Relaxed structures from a DFT study of these cases:
- rutile TiO2 with 6 Hf for Ti in 8 formula units; one quasi-random cell, stress-free
- anatase TiO2 with 6 Hf for Ti in 8 formula units; one quasi-random cell, stress-free
- α-PbO2-type TiO2 with 6 Hf for Ti in 8 formula units; one quasi-random cell, stress-free
- brookite TiO2 with 6 Hf for Ti in 8 formula units; one quasi-random cell, stress-free
- baddeleyite-type TiO2 with 6 Hf for Ti in 8 formula units; one quasi-random cell, stress-free

They can include metastable forms, forms that only their symmetry keeps from distorting, and reference structures, such as a clean host or a free molecule. Many lattices were held, and may come from another functional. Learned potentials proposed many of the starting structures, and made any amorphous part.

A crystal, started in the rutile structure (Hf3TiO8), relaxed in PBEsol with the lattice free:
{"group": "Cm", "cell": {"a": 14.29, "b": 6.741, "c": 6.787, "beta": 118.34}, "sites": [["Hf", "2a", 0.0065, 0, 0.9999], ["Hf", "2a", 0.0146, 0.5, 0.5148], ["Hf", "2a", 0.1338, 0, 0.6374], ["Hf", "2a", 0.1407, 0.5, 0.1366], ["Hf", "2a", 0.263, 0, 0.2659], ["Hf", "2a", 0.3851, 0, 0.8876], ["O", "2a", 0.0043, 0, 0.3119], ["O", "2a", 0.005, 0, 0.696], ["O", "2a", 0.0122, 0.5, 0.8179], ["O", "2a", 0.013, 0.5, 0.2085], ["O", "2a", 0.2595, 0, 0.9576], ["O", "2a", 0.2597, 0, 0.565], ["O", "2a", 0.267, 0.5, 0.4669], ["O", "2a", 0.271, 0.5, 0.0814], ["O", "4b", 0.1342, 0.1946, 0.1354], ["O", "4b", 0.145, 0.3093, 0.6454], ["O", "4b", 0.3776, 0.3084, 0.8769], ["O", "4b", 0.3885, 0.2028, 0.3893], ["Ti", "2a", 0.2627, 0.5, 0.7386], ["Ti", "2a", 0.3862, 0.5, 0.3693]]}

A crystal, started in the rutile structure (Hf3TiO8), relaxed in r2SCAN+rVV10 with the lattice free:
{"group": "Cm", "cell": {"a": 14.303, "b": 6.732, "c": 6.768, "beta": 118.24}, "sites": [["Hf", "2a", 0.0034, 0.5, 0.5032], ["Hf", "2a", 0.1228, 0, 0.6199], ["Hf", "2a", 0.1297, 0.5, 0.1335], ["Hf", "2a", 0.2517, 0, 0.2495], ["Hf", "2a", 0.374, 0, 0.8719], ["Hf", "2a", 0.4954, 0.5, 0.0013], ["O", "2a", 0.001, 0.5, 0.1955], ["O", "2a", 0.0018, 0.5, 0.8065], ["O", "2a", 0.2485, 0, 0.5507], ["O", "2a", 0.2486, 0, 0.9437], ["O", "2a", 0.2559, 0.5, 0.0558], ["O", "2a", 0.2595, 0.5, 0.451], ["O", "2a", 0.4932, 0.5, 0.6858], ["O", "2a", 0.494, 0.5, 0.3032], ["O", "4b", 0.1231, 0.1947, 0.1223], ["O", "4b", 0.1336, 0.3093, 0.6331], ["O", "4b", 0.3668, 0.3082, 0.8676], ["O", "4b", 0.3772, 0.203, 0.3767], ["Ti", "2a", 0.2517, 0.5, 0.7725], ["Ti", "2a", 0.375, 0.5, 0.3904]]}

A crystal, started in the rutile structure (Hf3TiO8), relaxed in LDA with the lattice free:
{"group": "Cm", "cell": {"a": 14.19, "b": 6.691, "c": 6.721, "beta": 118.26}, "sites": [["Hf", "2a", 0.0064, 0, 0.0015], ["Hf", "2a", 0.0146, 0.5, 0.5144], ["Hf", "2a", 0.1334, 0, 0.636], ["Hf", "2a", 0.1415, 0.5, 0.1373], ["Hf", "2a", 0.263, 0, 0.2651], ["Hf", "2a", 0.3853, 0, 0.8873], ["O", "2a", 0.004, 0, 0.3114], ["O", "2a", 0.0041, 0, 0.6948], ["O", "2a", 0.0124, 0.5, 0.8177], ["O", "2a", 0.0134, 0.5, 0.2084], ["O", "2a", 0.2594, 0, 0.9569], ["O", "2a", 0.2595, 0, 0.5645], ["O", "2a", 0.268, 0.5, 0.4673], ["O", "2a", 0.2709, 0.5, 0.0774], ["O", "4b", 0.1342, 0.1946, 0.1349], ["O", "4b", 0.1451, 0.3092, 0.6456], ["O", "4b", 0.3775, 0.3082, 0.877], ["O", "4b", 0.3885, 0.2033, 0.3888], ["Ti", "2a", 0.2628, 0.5, 0.7443], ["Ti", "2a", 0.3857, 0.5, 0.3726]]}

A crystal, started in the columbite structure (Hf3TiO8), relaxed in PBEsol with the lattice free:
{"group": "Pc", "cell": {"a": 7.424, "b": 5.105, "c": 7.473, "beta": 99.08}, "sites": [["Hf", "2a", 0.0851, 0.001, 0.8988], ["Hf", "2a", 0.4086, 0.4945, 0.5935], ["Hf", "2a", 0.5957, 0.0054, 0.9178], ["O", "2a", 0.0513, 0.1912, 0.1543], ["O", "2a", 0.1615, 0.3211, 0.5599], ["O", "2a", 0.3346, 0.1783, 0.9388], ["O", "2a", 0.4397, 0.3223, 0.3361], ["O", "2a", 0.5587, 0.1629, 0.6676], ["O", "2a", 0.6798, 0.3458, 0.0614], ["O", "2a", 0.8381, 0.18, 0.4456], ["O", "2a", 0.9333, 0.336, 0.8164], ["Ti", "2a", 0.9123, 0.4903, 0.5916]]}

A crystal, started in the columbite structure (Hf3TiO8), loosely relaxed in r2SCAN+rVV10 with the lattice free:
{"group": "Pc", "cell": {"a": 7.417, "b": 5.108, "c": 7.461, "beta": 99.06}, "sites": [["Hf", "2a", 0.0856, 0.0015, 0.8982], ["Hf", "2a", 0.4083, 0.4943, 0.5941], ["Hf", "2a", 0.5957, 0.0054, 0.9179], ["O", "2a", 0.0521, 0.1918, 0.1543], ["O", "2a", 0.1616, 0.3195, 0.5609], ["O", "2a", 0.3347, 0.1794, 0.9383], ["O", "2a", 0.4386, 0.3212, 0.3361], ["O", "2a", 0.5594, 0.1634, 0.6679], ["O", "2a", 0.6796, 0.3456, 0.0621], ["O", "2a", 0.838, 0.1798, 0.4447], ["O", "2a", 0.933, 0.3361, 0.8167], ["Ti", "2a", 0.912, 0.4904, 0.5909]]}

A crystal, started in the columbite structure (Hf3TiO8), loosely relaxed in LDA with the lattice free:
{"group": "Pc", "cell": {"a": 7.357, "b": 5.052, "c": 7.386, "beta": 98.27}, "sites": [["Hf", "2a", 0.0884, 0.0052, 0.8926], ["Hf", "2a", 0.4051, 0.4916, 0.5984], ["Hf", "2a", 0.5984, 0.008, 0.9181], ["O", "2a", 0.054, 0.1971, 0.1514], ["O", "2a", 0.1601, 0.31, 0.5643], ["O", "2a", 0.3365, 0.1864, 0.9363], ["O", "2a", 0.4362, 0.3158, 0.3384], ["O", "2a", 0.5602, 0.1631, 0.6669], ["O", "2a", 0.6782, 0.3486, 0.0641], ["O", "2a", 0.8405, 0.1782, 0.4436], ["O", "2a", 0.9305, 0.3371, 0.8188], ["Ti", "2a", 0.9106, 0.4894, 0.5891]]}

A crystal, started in the brookite structure (Hf3TiO8), relaxed in PBEsol with the lattice free:
{"group": "Pc", "cell": {"a": 5.662, "b": 5.412, "c": 9.689, "beta": 90.49}, "sites": [["Hf", "2a", 0.0926, 0.1016, 0.3696], ["Hf", "2a", 0.4066, 0.3948, 0.8683], ["Hf", "2a", 0.6044, 0.109, 0.1328], ["O", "2a", 0.1134, 0.2299, 0.7633], ["O", "2a", 0.1432, 0.4276, 0.4935], ["O", "2a", 0.3457, 0.0797, 0.9877], ["O", "2a", 0.3831, 0.2686, 0.2749], ["O", "2a", 0.6312, 0.224, 0.7349], ["O", "2a", 0.6578, 0.4371, 0.0175], ["O", "2a", 0.8439, 0.0848, 0.5161], ["O", "2a", 0.8896, 0.2957, 0.2273], ["Ti", "2a", 0.9054, 0.3922, 0.6235]]}

A crystal, started in the brookite structure (Hf3TiO8), loosely relaxed in r2SCAN+rVV10 with the lattice free:
{"group": "Pc", "cell": {"a": 5.66, "b": 5.41, "c": 9.681, "beta": 90.44}, "sites": [["Hf", "2a", 0.0923, 0.1015, 0.3696], ["Hf", "2a", 0.4068, 0.3954, 0.8685], ["Hf", "2a", 0.6037, 0.1085, 0.1326], ["O", "2a", 0.1146, 0.2294, 0.7627], ["O", "2a", 0.1441, 0.4276, 0.4938], ["O", "2a", 0.3448, 0.0797, 0.9879], ["O", "2a", 0.3826, 0.269, 0.2744], ["O", "2a", 0.6322, 0.2239, 0.7354], ["O", "2a", 0.6585, 0.4368, 0.0172], ["O", "2a", 0.8431, 0.0847, 0.5156], ["O", "2a", 0.8886, 0.2958, 0.2279], ["Ti", "2a", 0.9056, 0.3925, 0.6239]]}

A crystal, started in the brookite structure (Hf3TiO8), loosely relaxed in LDA with the lattice free:
{"group": "Pc", "cell": {"a": 5.617, "b": 5.369, "c": 9.63, "beta": 90.49}, "sites": [["Hf", "2a", 0.0914, 0.1008, 0.3694], ["Hf", "2a", 0.4069, 0.3958, 0.8685], ["Hf", "2a", 0.6037, 0.1086, 0.1329], ["O", "2a", 0.1146, 0.2307, 0.7625], ["O", "2a", 0.1435, 0.4274, 0.4931], ["O", "2a", 0.3448, 0.0799, 0.9877], ["O", "2a", 0.3826, 0.2675, 0.2749], ["O", "2a", 0.6336, 0.2246, 0.7355], ["O", "2a", 0.658, 0.4376, 0.0179], ["O", "2a", 0.8429, 0.0852, 0.5159], ["O", "2a", 0.8893, 0.2961, 0.2272], ["Ti", "2a", 0.9056, 0.3921, 0.6239]]}

A crystal, started in the baddeleyite structure (6 Hf, 16 O and 2 Ti atoms), relaxed in PBEsol with the lattice free:
24
Lattice="-0.8729 0.0004 5.1285 5.0302 5.1167 -0.0029 -5.0211 5.1077 0.0051" pbc="T T T"
O -2.245 6.422 0.096
O 2.756 6.445 0.181
O -0.47 9.35 0.815
O -0.464 4.225 0.857
Hf -3.802 5.3 1.068
Ti 1.203 5.412 1.097
Ti -1.555 2.82 1.5
Hf -1.681 7.9 1.487
O -0.006 1.746 1.696
O 0.05 6.705 1.757
O -3.177 3.835 2.45
O 1.783 3.929 2.416
O 2.331 6.349 2.647
O -2.72 6.342 2.659
O -0.969 3.352 3.326
O -0.948 8.455 3.384
Hf 0.762 2.35 3.622
Hf 0.823 7.43 3.654
Hf -2.075 4.879 4.075
Hf 2.907 4.9 4.052
O -0.364 0.8 4.281
O -0.335 5.903 4.404
O 1.356 3.802 5.029
O -3.593 3.774 5.058

A crystal, started in the baddeleyite structure (6 Hf, 16 O and 2 Ti atoms), loosely relaxed in r2SCAN+rVV10 with the lattice free:
24
Lattice="-0.857 0.0012 5.1223 5.0228 5.1184 0.0122 -5.0149 5.1105 -0.0086" pbc="T T T"
O -2.24 6.429 0.089
O 2.757 6.449 0.185
O -0.48 9.371 0.828
O -0.474 4.24 0.867
Hf -3.795 5.297 1.057
Ti 1.197 5.401 1.096
Ti -1.553 2.805 1.498
Hf -1.672 7.898 1.483
O 0.01 1.761 1.684
O 0.068 6.723 1.745
O -3.172 3.84 2.441
O 1.786 3.933 2.424
O -2.709 6.345 2.648
O 2.343 6.356 2.651
O -0.972 3.338 3.337
O -0.951 8.445 3.392
Hf 0.769 2.359 3.624
Hf 0.829 7.441 3.654
Hf -2.059 4.887 4.066
Hf 2.919 4.911 4.058
O -0.335 0.785 4.263
O -0.311 5.892 4.386
O -3.579 3.777 5.044
O 1.367 3.804 5.033

A crystal, started in the baddeleyite structure (6 Hf, 16 O and 2 Ti atoms), loosely relaxed in LDA with the lattice free:
24
Lattice="-0.8623 -0.0002 5.0765 4.9845 5.0849 -0.0008 -4.976 5.0764 0.0018" pbc="T T T"
O -2.22 6.388 0.086
O 2.742 6.408 0.169
O -0.481 9.318 0.826
O -0.465 4.219 0.868
Hf -3.764 5.271 1.056
Ti 1.192 5.365 1.082
Ti -1.556 2.793 1.481
Hf -1.665 7.85 1.473
O 0.006 1.757 1.66
O 0.061 6.685 1.72
O -3.154 3.812 2.429
O 1.76 3.909 2.403
O -2.688 6.301 2.626
O 2.322 6.311 2.6
O -0.977 3.303 3.309
O -0.953 8.383 3.372
Hf 0.76 2.338 3.586
Hf 0.819 7.386 3.614
Hf -2.053 4.847 4.033
Hf 2.878 4.876 4.013
O -0.341 0.77 4.216
O -0.313 5.844 4.34
O -3.558 3.745 5.018
O 1.334 3.783 4.992
